Relaxed structures from a DFT study of these cases:
- a 2-atom Pd cluster on TiN(111), with a full layer of NH in the places of the next N
- a single Pd adatom on TiN(111), with a full layer of NH in the places of the next N
- a 3-atom Pd cluster on TiN(111), with a full layer of NH in the places of the next N
- a 4-atom Pd cluster on TiN(111), with a full layer of NH in the places of the next N
- a 5-atom Pd cluster on TiN(111), with a full layer of NH in the places of the next N
- a 6-atom Pd cluster on TiN(111), with a full layer of NH in the places of the next N

They can include metastable forms and reference structures, such as a clean host or a free molecule. Learned potentials proposed many of the starting structures, and made any amorphous part.

A slab (H12N48O12Pd2Ti48), relaxed in PBEsol with the first 48 atoms held:
122
Lattice="10.3475 0 0 -5.1737 8.9612 0 0 0 28.9" pbc="T T F"
O 1.725 0 2
O 6.898 0 2
O -0.862 1.494 2
O 4.311 1.494 2
O 1.725 2.987 2
O 6.898 2.987 2
O -0.862 4.481 2
O 4.311 4.481 2
O -3.449 5.974 2
O 1.725 5.974 2
O -0.862 7.468 2
O 4.311 7.468 2
Ti 3.449 0 2.95
Ti 8.623 0 2.95
Ti 0.862 1.494 2.95
Ti 6.036 1.494 2.95
Ti -1.725 2.987 2.95
Ti 3.449 2.987 2.95
Ti 0.862 4.481 2.95
Ti 6.036 4.481 2.95
Ti -1.725 5.974 2.95
Ti 3.449 5.974 2.95
Ti -4.312 7.468 2.95
Ti 0.862 7.468 2.95
N 0 0 4.17
N 5.174 0 4.17
N 2.587 1.494 4.17
N 7.761 1.494 4.17
N 0 2.987 4.17
N 5.174 2.987 4.17
N -2.587 4.481 4.17
N 2.587 4.481 4.17
N 0 5.974 4.17
N 5.174 5.974 4.17
N -2.587 7.468 4.17
N 2.587 7.468 4.17
Ti 1.725 0 5.389
Ti 6.898 0 5.389
Ti -0.862 1.494 5.389
Ti 4.311 1.494 5.389
Ti 1.725 2.987 5.389
Ti 6.898 2.987 5.389
Ti -0.862 4.481 5.389
Ti 4.311 4.481 5.389
Ti -3.449 5.974 5.389
Ti 1.725 5.974 5.389
Ti -0.862 7.468 5.389
Ti 4.311 7.468 5.389
N 8.623 0.003 6.59
N 0.861 1.494 6.594
N 6.035 1.492 6.593
N -1.726 2.989 6.595
N 3.452 2.984 6.591
N 0.861 4.48 6.591
N 6.039 4.479 6.591
N -1.724 5.973 6.596
N 3.452 5.972 6.588
N -4.31 7.469 6.592
N 0.861 7.466 6.592
N -1.726 8.959 6.594
Ti 2.591 1.497 7.798
Ti 7.761 1.49 7.802
Ti 0.001 2.994 7.805
Ti 5.178 2.988 7.801
Ti 2.583 4.474 7.781
Ti 7.751 4.479 7.807
Ti -0.001 5.969 7.805
Ti 5.182 5.968 7.789
Ti -2.588 7.463 7.81
Ti 2.592 7.464 7.79
Ti 0 8.953 7.805
Ti 5.172 8.959 7.808
N 1.724 0.002 9.011
N 4.307 1.492 9.01
N 9.48 1.495 9.017
N 1.721 2.987 9.016
N 6.888 3.001 9.026
N -0.853 4.481 9.015
N 4.33 4.473 9.001
N 1.724 5.971 9.001
N 6.896 5.962 9.025
N -0.857 7.468 9.018
N 4.31 7.473 8.989
N 1.723 8.959 9.017
Ti 0.847 1.479 10.237
Ti 6.02 1.508 10.242
Ti 3.436 2.994 10.231
Ti 8.623 2.977 10.212
Ti -1.7 5.983 10.222
Ti 3.443 5.97 10.155
Ti 0.868 7.476 10.247
Ti 6.017 7.466 10.229
Ti 3.427 8.956 10.25
Ti 0.899 4.473 10.284
Ti 6.037 4.485 10.283
Ti -1.742 8.953 10.255
N 5.169 0 11.3
N 10.334 0.002 11.304
N 2.575 1.489 11.297
N 7.755 1.496 11.298
N 5.141 2.949 11.308
N -0.012 2.986 11.31
N 2.597 4.487 11.306
N 0.006 5.973 11.313
N 5.122 6.043 11.331
N -2.58 7.479 11.292
N 2.586 7.46 11.294
N -2.557 4.5 11.376
H -2.047 4.275 12.244
H 5.176 0.004 12.323
H 2.589 1.536 12.32
H 7.744 1.493 12.321
H 0.063 2.943 12.33
H 5.076 3.059 12.336
H 2.889 4.668 12.326
H 0.052 5.991 12.336
H 4.492 6.242 12.286
H 2.721 7.266 12.309
H -2.673 7.352 12.307
H 5.15 8.861 12.324
Pd 6.155 5.077 12.831
Pd 3.909 5.636 13.911

A slab (H12N48O12Pd3Ti48), relaxed in r2SCAN+rVV10 with the first 48 atoms held:
123
Lattice="10.3475 0 0 -5.1737 8.9612 0 0 0 28.9" pbc="T T F"
O 1.725 0 2
O 6.898 0 2
O -0.862 1.494 2
O 4.311 1.494 2
O 1.725 2.987 2
O 6.898 2.987 2
O -0.862 4.481 2
O 4.311 4.481 2
O -3.449 5.974 2
O 1.725 5.974 2
O -0.862 7.468 2
O 4.311 7.468 2
Ti 3.449 0 2.95
Ti 8.623 0 2.95
Ti 0.862 1.494 2.95
Ti 6.036 1.494 2.95
Ti -1.725 2.987 2.95
Ti 3.449 2.987 2.95
Ti 0.862 4.481 2.95
Ti 6.036 4.481 2.95
Ti -1.725 5.974 2.95
Ti 3.449 5.974 2.95
Ti -4.312 7.468 2.95
Ti 0.862 7.468 2.95
N 0 0 4.17
N 5.174 0 4.17
N 2.587 1.494 4.17
N 7.761 1.494 4.17
N 0 2.987 4.17
N 5.174 2.987 4.17
N -2.587 4.481 4.17
N 2.587 4.481 4.17
N 0 5.974 4.17
N 5.174 5.974 4.17
N -2.587 7.468 4.17
N 2.587 7.468 4.17
Ti 1.725 0 5.389
Ti 6.898 0 5.389
Ti -0.862 1.494 5.389
Ti 4.311 1.494 5.389
Ti 1.725 2.987 5.389
Ti 6.898 2.987 5.389
Ti -0.862 4.481 5.389
Ti 4.311 4.481 5.389
Ti -3.449 5.974 5.389
Ti 1.725 5.974 5.389
Ti -0.862 7.468 5.389
Ti 4.311 7.468 5.389
N 3.451 0 6.605
N 8.619 0.001 6.613
N 0.861 1.495 6.606
N 6.037 1.496 6.612
N 3.452 2.991 6.608
N 8.622 2.986 6.613
N 0.864 4.481 6.612
N 6.038 4.483 6.612
N -1.722 5.972 6.61
N 3.45 5.978 6.613
N -4.312 7.469 6.608
N 0.864 7.467 6.612
Ti 5.175 0.002 7.823
Ti 10.343 0.004 7.825
Ti 2.588 1.499 7.811
Ti 7.754 1.495 7.843
Ti 0.001 2.986 7.83
Ti 5.178 2.996 7.833
Ti -2.581 4.483 7.838
Ti 2.593 4.486 7.832
Ti 0.005 5.968 7.836
Ti 5.176 5.981 7.832
Ti -2.583 7.467 7.817
Ti 2.583 7.47 7.845
N 1.726 0.001 9.023
N 4.315 1.495 9.035
N 1.723 2.992 9.04
N -3.449 5.972 9.049
N -0.86 7.469 9.039
N 6.904 0.002 9.063
N -0.861 1.494 9.052
N 6.898 2.984 9.06
N -0.864 4.485 9.058
N 4.31 4.48 9.054
N 1.723 5.979 9.06
N 4.311 7.47 9.054
Ti 3.442 0.013 10.267
Ti 8.659 0.003 10.323
Ti 0.876 1.498 10.28
Ti 6.041 1.482 10.313
Ti -1.716 2.997 10.3
Ti 3.437 2.973 10.289
Ti 0.854 4.499 10.298
Ti 6.029 4.468 10.3
Ti -1.739 5.999 10.306
Ti 3.449 5.969 10.3
Ti -4.305 7.467 10.278
Ti 0.862 7.492 10.31
N 2.584 1.492 11.314
N -2.589 7.478 11.326
N 0.023 0.003 11.35
N 5.163 0.002 11.35
N 7.769 1.497 11.359
N 0.007 2.991 11.352
N 5.166 2.979 11.356
N -2.59 4.484 11.354
N 2.583 4.476 11.354
N -0.006 5.986 11.359
N 5.175 5.971 11.351
N 2.593 7.466 11.358
H 0.292 0.003 12.367
H 4.881 0.001 12.371
H 2.567 1.423 12.389
H 7.767 1.482 12.374
H 0.078 2.897 12.363
H 5.094 2.913 12.369
H 2.584 4.402 12.368
H -2.589 4.511 12.37
H -0.051 6.013 12.374
H 5.211 6.013 12.367
H 2.587 7.473 12.374
H -2.594 7.67 12.366
Pd -3.756 8.311 14.072
Pd -1.225 8.651 14.185
Pd 2.39 1.676 14.326

A slab (H12N48O12Pd3Ti48, net moment 1.1 μB), relaxed in r2SCAN+rVV10 with the first 48 atoms held:
123
Lattice="10.3475 0 0 -5.1737 8.9612 0 0 0 28.9" pbc="T T F"
O 1.725 0 2
O 6.898 0 2
O -0.862 1.494 2
O 4.311 1.494 2
O 1.725 2.987 2
O 6.898 2.987 2
O -0.862 4.481 2
O 4.311 4.481 2
O -3.449 5.974 2
O 1.725 5.974 2
O -0.862 7.468 2
O 4.311 7.468 2
Ti 3.449 0 2.95
Ti 8.623 0 2.95
Ti 0.862 1.494 2.95
Ti 6.036 1.494 2.95
Ti -1.725 2.987 2.95
Ti 3.449 2.987 2.95
Ti 0.862 4.481 2.95
Ti 6.036 4.481 2.95
Ti -1.725 5.974 2.95
Ti 3.449 5.974 2.95
Ti -4.312 7.468 2.95
Ti 0.862 7.468 2.95
N 0 0 4.17
N 5.174 0 4.17
N 2.587 1.494 4.17
N 7.761 1.494 4.17
N 0 2.987 4.17
N 5.174 2.987 4.17
N -2.587 4.481 4.17
N 2.587 4.481 4.17
N 0 5.974 4.17
N 5.174 5.974 4.17
N -2.587 7.468 4.17
N 2.587 7.468 4.17
Ti 1.725 0 5.389
Ti 6.898 0 5.389
Ti -0.862 1.494 5.389
Ti 4.311 1.494 5.389
Ti 1.725 2.987 5.389
Ti 6.898 2.987 5.389
Ti -0.862 4.481 5.389
Ti 4.311 4.481 5.389
Ti -3.449 5.974 5.389
Ti 1.725 5.974 5.389
Ti -0.862 7.468 5.389
Ti 4.311 7.468 5.389
N 3.449 0 6.602
N 8.62 0 6.607
N 0.86 1.493 6.604
N 6.037 1.496 6.604
N -1.725 2.987 6.607
N 3.451 2.989 6.604
N 0.864 4.479 6.607
N 6.037 4.483 6.607
N -1.723 5.973 6.605
N 3.449 5.974 6.607
N 0.863 7.466 6.604
N 6.034 7.468 6.605
Ti 5.176 0.001 7.806
Ti 10.34 0.001 7.819
Ti 2.585 1.496 7.806
Ti 7.756 1.495 7.822
Ti 0.001 2.982 7.823
Ti 5.178 2.993 7.818
Ti -2.583 4.484 7.823
Ti 2.591 4.479 7.822
Ti 0.003 5.968 7.819
Ti 5.174 5.979 7.823
Ti -2.588 7.465 7.807
Ti 2.583 7.465 7.823
N 1.723 0 9.028
N 6.902 0 9.045
N -0.858 1.494 9.05
N 4.312 1.494 9.027
N 1.722 2.99 9.045
N 6.896 2.984 9.05
N 4.31 4.478 9.049
N 1.723 5.977 9.05
N 6.897 5.971 9.046
N -0.862 7.467 9.029
N 4.315 7.468 9.05
N -0.864 4.484 9.05
Ti 3.45 0.001 10.264
Ti 8.643 0 10.29
Ti 0.881 1.5 10.292
Ti 6.033 1.477 10.29
Ti -1.724 2.987 10.285
Ti 3.437 2.977 10.284
Ti 0.853 4.498 10.291
Ti 6.026 4.464 10.292
Ti -1.739 5.987 10.294
Ti 3.448 5.975 10.287
Ti -4.296 7.462 10.288
Ti 0.859 7.486 10.287
N 0.012 0 11.349
N 5.168 0.001 11.321
N 2.591 1.489 11.32
N 7.763 1.492 11.346
N 0 2.99 11.347
N 5.168 2.977 11.349
N 2.584 4.482 11.346
N 7.758 4.479 11.347
N -0.005 5.984 11.349
N 5.173 5.971 11.346
N -2.584 7.473 11.323
N 2.589 7.469 11.346
H 0.115 0.005 12.362
H 2.688 1.363 12.383
H 7.733 1.481 12.362
H 5.112 2.877 12.361
H 0.024 2.971 12.362
H 2.589 4.447 12.361
H -2.587 4.503 12.362
H 5.197 5.987 12.362
H -0.056 6.074 12.362
H 2.56 7.484 12.362
H -2.51 7.632 12.383
H -0.163 8.958 12.384
Pd 2.868 1.376 14.306
Pd -2.534 7.827 14.303
Pd -0.246 8.885 14.311

A slab (H12N48O12Pd3Ti48, net moment 1.1 μB), relaxed in r2SCAN+rVV10 with the first 48 atoms held:
123
Lattice="10.3475 0 0 -5.1737 8.9612 0 0 0 28.9" pbc="T T F"
O 1.725 0 2
O 6.898 0 2
O -0.862 1.494 2
O 4.311 1.494 2
O 1.725 2.987 2
O 6.898 2.987 2
O -0.862 4.481 2
O 4.311 4.481 2
O -3.449 5.974 2
O 1.725 5.974 2
O -0.862 7.468 2
O 4.311 7.468 2
Ti 3.449 0 2.95
Ti 8.623 0 2.95
Ti 0.862 1.494 2.95
Ti 6.036 1.494 2.95
Ti -1.725 2.987 2.95
Ti 3.449 2.987 2.95
Ti 0.862 4.481 2.95
Ti 6.036 4.481 2.95
Ti -1.725 5.974 2.95
Ti 3.449 5.974 2.95
Ti -4.312 7.468 2.95
Ti 0.862 7.468 2.95
N 0 0 4.17
N 5.174 0 4.17
N 2.587 1.494 4.17
N 7.761 1.494 4.17
N 0 2.987 4.17
N 5.174 2.987 4.17
N -2.587 4.481 4.17
N 2.587 4.481 4.17
N 0 5.974 4.17
N 5.174 5.974 4.17
N -2.587 7.468 4.17
N 2.587 7.468 4.17
Ti 1.725 0 5.389
Ti 6.898 0 5.389
Ti -0.862 1.494 5.389
Ti 4.311 1.494 5.389
Ti 1.725 2.987 5.389
Ti 6.898 2.987 5.389
Ti -0.862 4.481 5.389
Ti 4.311 4.481 5.389
Ti -3.449 5.974 5.389
Ti 1.725 5.974 5.389
Ti -0.862 7.468 5.389
Ti 4.311 7.468 5.389
N 3.451 -0.001 6.607
N 8.624 0.001 6.606
N 0.865 1.49 6.603
N 6.035 1.496 6.609
N 3.45 2.987 6.607
N 8.62 2.987 6.602
N 0.863 4.481 6.6
N 6.032 4.481 6.609
N -1.726 5.974 6.603
N 3.45 5.976 6.607
N 0.864 7.471 6.605
N 6.036 7.465 6.608
Ti 5.178 0 7.825
Ti 2.589 1.489 7.821
Ti 7.761 1.497 7.817
Ti 0.001 2.984 7.799
Ti 5.166 2.988 7.83
Ti 2.586 4.481 7.81
Ti 7.756 4.48 7.814
Ti 0.002 5.978 7.804
Ti 5.168 5.974 7.832
Ti -2.585 7.464 7.819
Ti 2.591 7.476 7.822
Ti -5.17 8.959 7.819
N 1.723 0.002 9.048
N 9.482 1.491 9.034
N 1.729 2.987 9.03
N 6.899 2.988 9.047
N -0.862 4.481 9.018
N -3.45 5.974 9.049
N 1.726 5.975 9.033
N -0.863 7.471 9.043
N 4.31 1.498 9.054
N 4.317 4.48 9.057
N 4.309 7.465 9.053
N 1.722 8.959 9.052
Ti 3.441 0.018 10.291
Ti 0.849 1.51 10.277
Ti 6.043 1.488 10.29
Ti -1.713 2.986 10.275
Ti 3.452 3.003 10.303
Ti 0.852 4.471 10.253
Ti 6.071 4.483 10.318
Ti -1.72 5.981 10.274
Ti 3.447 5.955 10.299
Ti 0.846 7.449 10.294
Ti -4.313 7.478 10.29
Ti 3.44 8.947 10.29
N -0.003 0.006 11.346
N 5.171 -0.001 11.346
N 2.578 1.502 11.349
N 7.767 1.491 11.344
N -0.003 2.99 11.307
N -2.564 4.481 11.342
N 2.575 4.481 11.344
N -0.003 5.968 11.321
N -2.586 7.473 11.344
N 5.181 2.985 11.351
N 5.178 5.977 11.351
N 2.58 7.457 11.352
H 0 0.073 12.361
H 2.51 1.566 12.362
H 7.832 1.574 12.356
H 0.004 3.046 12.379
H 5.178 2.992 12.367
H -2.277 4.477 12.361
H 2.296 4.488 12.356
H 0.01 5.775 12.356
H 5.173 5.969 12.366
H -2.546 7.432 12.359
H 2.544 7.431 12.367
H -0.001 8.928 12.361
Pd -1.333 4.87 14.147
Pd 1.205 5.003 14.135
Pd 0.05 2.773 14.329

A slab (H12N48O12Pd3Ti48, net moment 1 μB), relaxed in r2SCAN+rVV10 with the first 48 atoms held:
123
Lattice="10.3475 0 0 -5.1737 8.9612 0 0 0 28.9" pbc="T T F"
O 1.725 0 2
O 6.898 0 2
O -0.862 1.494 2
O 4.311 1.494 2
O 1.725 2.987 2
O 6.898 2.987 2
O -0.862 4.481 2
O 4.311 4.481 2
O -3.449 5.974 2
O 1.725 5.974 2
O -0.862 7.468 2
O 4.311 7.468 2
Ti 3.449 0 2.95
Ti 8.623 0 2.95
Ti 0.862 1.494 2.95
Ti 6.036 1.494 2.95
Ti -1.725 2.987 2.95
Ti 3.449 2.987 2.95
Ti 0.862 4.481 2.95
Ti 6.036 4.481 2.95
Ti -1.725 5.974 2.95
Ti 3.449 5.974 2.95
Ti -4.312 7.468 2.95
Ti 0.862 7.468 2.95
N 0 0 4.17
N 5.174 0 4.17
N 2.587 1.494 4.17
N 7.761 1.494 4.17
N 0 2.987 4.17
N 5.174 2.987 4.17
N -2.587 4.481 4.17
N 2.587 4.481 4.17
N 0 5.974 4.17
N 5.174 5.974 4.17
N -2.587 7.468 4.17
N 2.587 7.468 4.17
Ti 1.725 0 5.389
Ti 6.898 0 5.389
Ti -0.862 1.494 5.389
Ti 4.311 1.494 5.389
Ti 1.725 2.987 5.389
Ti 6.898 2.987 5.389
Ti -0.862 4.481 5.389
Ti 4.311 4.481 5.389
Ti -3.449 5.974 5.389
Ti 1.725 5.974 5.389
Ti -0.862 7.468 5.389
Ti 4.311 7.468 5.389
N 3.45 0.001 6.602
N 8.622 0.002 6.603
N 0.863 1.499 6.604
N 6.037 1.494 6.609
N -1.726 2.988 6.611
N 3.453 2.99 6.606
N 0.86 4.481 6.604
N 6.037 4.478 6.607
N -1.728 5.971 6.608
N 3.45 5.974 6.605
N -4.311 7.468 6.604
N 0.859 7.466 6.605
Ti -0.002 0.012 7.807
Ti 2.591 1.494 7.811
Ti 7.764 1.488 7.828
Ti 0.003 2.994 7.83
Ti 5.181 2.994 7.829
Ti 2.576 4.483 7.808
Ti 7.748 4.479 7.832
Ti -0.008 5.969 7.82
Ti 5.178 5.969 7.812
Ti -2.583 7.476 7.811
Ti 2.584 7.474 7.807
Ti -0.006 8.956 7.823
N 1.725 0.003 9.036
N -0.861 1.494 9.047
N 4.306 1.485 9.034
N 1.725 2.99 9.044
N -0.85 4.481 9.05
N 4.329 4.482 9.045
N 1.722 5.973 9.038
N -0.864 7.466 9.048
N 4.304 7.477 9.015
N 1.725 8.957 9.043
N 6.889 3.006 9.07
N 6.891 5.957 9.053
Ti 3.433 2.985 10.243
Ti 6.036 7.461 10.243
Ti 8.621 0.004 10.296
Ti 0.853 1.484 10.279
Ti 6.037 1.487 10.262
Ti -1.719 2.984 10.27
Ti 0.888 4.482 10.336
Ti -1.713 5.984 10.262
Ti 3.455 5.968 10.258
Ti 0.873 7.475 10.278
Ti -1.73 8.955 10.304
Ti 6.029 4.489 10.413
N 2.586 1.491 11.342
N 7.764 1.488 11.335
N 2.601 4.482 11.34
N 5.13 6.054 11.31
N -2.593 7.467 11.335
N 2.59 7.469 11.339
N -0.003 8.959 11.344
N 5.174 8.958 11.337
N 5.143 2.919 11.369
N 0.003 2.986 11.351
N -2.545 4.479 11.399
N 0.003 5.976 11.352
H 7.722 1.53 12.349
H 4.786 2.707 12.318
H -2.715 7.378 12.345
H 5.189 8.851 12.35
H 5.184 0.002 12.36
H 2.561 1.524 12.357
H 0.016 2.965 12.366
H -2.215 4.598 12.368
H 2.881 4.551 12.361
H 0.03 6.013 12.366
H 5.09 6.21 12.362
H 2.664 7.377 12.35
Pd 6.075 4.226 13.013
Pd 3.873 4.515 14.264
Pd 5.637 6.295 14.427

A slab (H12N48O12Pd3Ti48, net moment 1 μB), relaxed in r2SCAN+rVV10 with the first 48 atoms held:
123
Lattice="10.3475 0 0 -5.1737 8.9612 0 0 0 28.9" pbc="T T F"
O 1.725 0 2
O 6.898 0 2
O -0.862 1.494 2
O 4.311 1.494 2
O 1.725 2.987 2
O 6.898 2.987 2
O -0.862 4.481 2
O 4.311 4.481 2
O -3.449 5.974 2
O 1.725 5.974 2
O -0.862 7.468 2
O 4.311 7.468 2
Ti 3.449 0 2.95
Ti 8.623 0 2.95
Ti 0.862 1.494 2.95
Ti 6.036 1.494 2.95
Ti -1.725 2.987 2.95
Ti 3.449 2.987 2.95
Ti 0.862 4.481 2.95
Ti 6.036 4.481 2.95
Ti -1.725 5.974 2.95
Ti 3.449 5.974 2.95
Ti -4.312 7.468 2.95
Ti 0.862 7.468 2.95
N 0 0 4.17
N 5.174 0 4.17
N 2.587 1.494 4.17
N 7.761 1.494 4.17
N 0 2.987 4.17
N 5.174 2.987 4.17
N -2.587 4.481 4.17
N 2.587 4.481 4.17
N 0 5.974 4.17
N 5.174 5.974 4.17
N -2.587 7.468 4.17
N 2.587 7.468 4.17
Ti 1.725 0 5.389
Ti 6.898 0 5.389
Ti -0.862 1.494 5.389
Ti 4.311 1.494 5.389
Ti 1.725 2.987 5.389
Ti 6.898 2.987 5.389
Ti -0.862 4.481 5.389
Ti 4.311 4.481 5.389
Ti -3.449 5.974 5.389
Ti 1.725 5.974 5.389
Ti -0.862 7.468 5.389
Ti 4.311 7.468 5.389
N 3.451 0.003 6.604
N 8.622 0.002 6.603
N 0.865 1.496 6.605
N 6.036 1.495 6.611
N -1.725 2.986 6.608
N 3.454 2.989 6.608
N 0.861 4.481 6.602
N 6.037 4.479 6.607
N -1.729 5.973 6.606
N 3.448 5.974 6.605
N -4.311 7.467 6.604
N 0.857 7.47 6.604
Ti -0.004 0.006 7.807
Ti 5.167 0.001 7.83
Ti 2.596 1.498 7.82
Ti 7.764 1.488 7.828
Ti 0.008 2.99 7.823
Ti 5.182 2.998 7.832
Ti 2.577 4.481 7.811
Ti 7.751 4.477 7.829
Ti -0.003 5.971 7.811
Ti 5.176 5.968 7.812
Ti -2.584 7.478 7.808
Ti 2.578 7.476 7.807
N 1.727 0.002 9.038
N 6.898 -0.001 9.047
N -0.859 1.491 9.043
N 4.305 1.483 9.05
N 1.728 2.988 9.048
N -0.852 4.481 9.034
N 1.722 5.975 9.036
N 6.888 5.96 9.045
N -0.865 7.469 9.044
N 4.307 7.479 9.015
N 6.886 3.005 9.07
N 4.33 4.478 9.053
Ti -1.715 5.987 10.243
Ti 3.455 5.971 10.243
Ti 8.621 0.004 10.296
Ti 0.85 1.488 10.278
Ti 6.036 1.488 10.27
Ti -1.719 2.984 10.262
Ti 3.435 2.982 10.262
Ti 0.87 4.482 10.304
Ti 0.875 7.471 10.279
Ti 6.039 7.459 10.258
Ti -1.739 8.94 10.336
Ti 6.033 4.49 10.412
N 7.764 1.488 11.335
N 0.003 2.988 11.344
N 2.591 4.486 11.335
N 0.003 5.973 11.342
N 5.126 6.052 11.31
N -2.595 7.456 11.34
N 2.59 7.466 11.337
N 5.171 8.959 11.339
N 2.584 1.492 11.352
N 5.154 2.951 11.399
N -2.512 4.473 11.369
N 0 8.959 11.351
H 7.748 1.545 12.349
H 2.728 4.547 12.345
H -2.151 4.678 12.318
H 2.675 7.4 12.35
H 2.538 1.487 12.366
H 4.885 2.724 12.368
H -0.007 2.979 12.36
H -0.014 6.012 12.357
H 5.012 6.164 12.362
H -2.793 7.248 12.362
H 5.213 8.849 12.35
H 0.012 8.936 12.366
Pd 6.237 4.318 13.013
Pd -3.256 6.368 14.265
Pd 4.666 5.734 14.427

A slab (H12N48O12Pd3Ti48, net moment 1.1 μB), relaxed in RPBE with the first 48 atoms held:
123
Lattice="10.3475 0 0 -5.1737 8.9612 0 0 0 28.9" pbc="T T F"
O 1.725 0 2
O 6.898 0 2
O -0.862 1.494 2
O 4.311 1.494 2
O 1.725 2.987 2
O 6.898 2.987 2
O -0.862 4.481 2
O 4.311 4.481 2
O -3.449 5.974 2
O 1.725 5.974 2
O -0.862 7.468 2
O 4.311 7.468 2
Ti 3.449 0 2.95
Ti 8.623 0 2.95
Ti 0.862 1.494 2.95
Ti 6.036 1.494 2.95
Ti -1.725 2.987 2.95
Ti 3.449 2.987 2.95
Ti 0.862 4.481 2.95
Ti 6.036 4.481 2.95
Ti -1.725 5.974 2.95
Ti 3.449 5.974 2.95
Ti -4.312 7.468 2.95
Ti 0.862 7.468 2.95
N 0 0 4.17
N 5.174 0 4.17
N 2.587 1.494 4.17
N 7.761 1.494 4.17
N 0 2.987 4.17
N 5.174 2.987 4.17
N -2.587 4.481 4.17
N 2.587 4.481 4.17
N 0 5.974 4.17
N 5.174 5.974 4.17
N -2.587 7.468 4.17
N 2.587 7.468 4.17
Ti 1.725 0 5.389
Ti 6.898 0 5.389
Ti -0.862 1.494 5.389
Ti 4.311 1.494 5.389
Ti 1.725 2.987 5.389
Ti 6.898 2.987 5.389
Ti -0.862 4.481 5.389
Ti 4.311 4.481 5.389
Ti -3.449 5.974 5.389
Ti 1.725 5.974 5.389
Ti -0.862 7.468 5.389
Ti 4.311 7.468 5.389
N 3.449 0 6.637
N 8.621 0 6.64
N 0.862 1.493 6.638
N 6.036 1.495 6.638
N -1.725 2.987 6.64
N 3.45 2.988 6.639
N 0.863 4.479 6.64
N 6.037 4.482 6.64
N -1.723 5.974 6.638
N 3.449 5.974 6.64
N -4.312 7.469 6.638
N 0.862 7.467 6.638
Ti 5.174 0.001 7.871
Ti 10.34 0 7.877
Ti 2.586 1.494 7.871
Ti 7.755 1.496 7.879
Ti 0.001 2.981 7.879
Ti 5.178 2.994 7.877
Ti -2.582 4.485 7.879
Ti 2.591 4.477 7.879
Ti 0.004 5.968 7.877
Ti 5.174 5.98 7.879
Ti -2.587 7.467 7.871
Ti 2.581 7.466 7.879
N 1.725 0 9.11
N 6.901 0 9.121
N -0.859 1.494 9.122
N 4.311 1.493 9.11
N 1.723 2.99 9.121
N 6.897 2.984 9.122
N -0.864 4.484 9.122
N 4.31 4.478 9.122
N 1.723 5.977 9.122
N 6.897 5.972 9.121
N -0.863 7.468 9.11
N 4.315 7.468 9.122
Ti 3.449 0 10.374
Ti 8.64 0 10.382
Ti 0.88 1.498 10.386
Ti 6.032 1.477 10.385
Ti -1.724 2.987 10.378
Ti 3.437 2.976 10.383
Ti 0.854 4.496 10.382
Ti 6.027 4.466 10.382
Ti -1.737 5.987 10.386
Ti 3.449 5.974 10.379
Ti -4.295 7.463 10.383
Ti 0.858 7.485 10.383
N 0.006 0 11.468
N 5.172 0 11.461
N 2.587 1.492 11.461
N 7.764 1.493 11.466
N -0.001 2.991 11.465
N 5.171 2.982 11.468
N 2.585 4.484 11.465
N 7.758 4.478 11.466
N -0.003 5.979 11.468
N 5.172 5.971 11.465
N -2.586 7.469 11.461
N 2.591 7.468 11.465
H 2.647 1.39 12.52
H 7.743 1.482 12.486
H 5.127 2.909 12.487
H 0.019 2.978 12.486
H -2.588 4.502 12.486
H 2.586 4.457 12.486
H 5.194 5.985 12.486
H -0.045 6.054 12.486
H 2.567 7.48 12.486
H -2.53 7.571 12.52
H -5.082 8.96 12.486
H -0.12 8.958 12.52
Pd 2.712 1.29 14.665
Pd -2.481 7.673 14.664
Pd -0.239 8.945 14.663
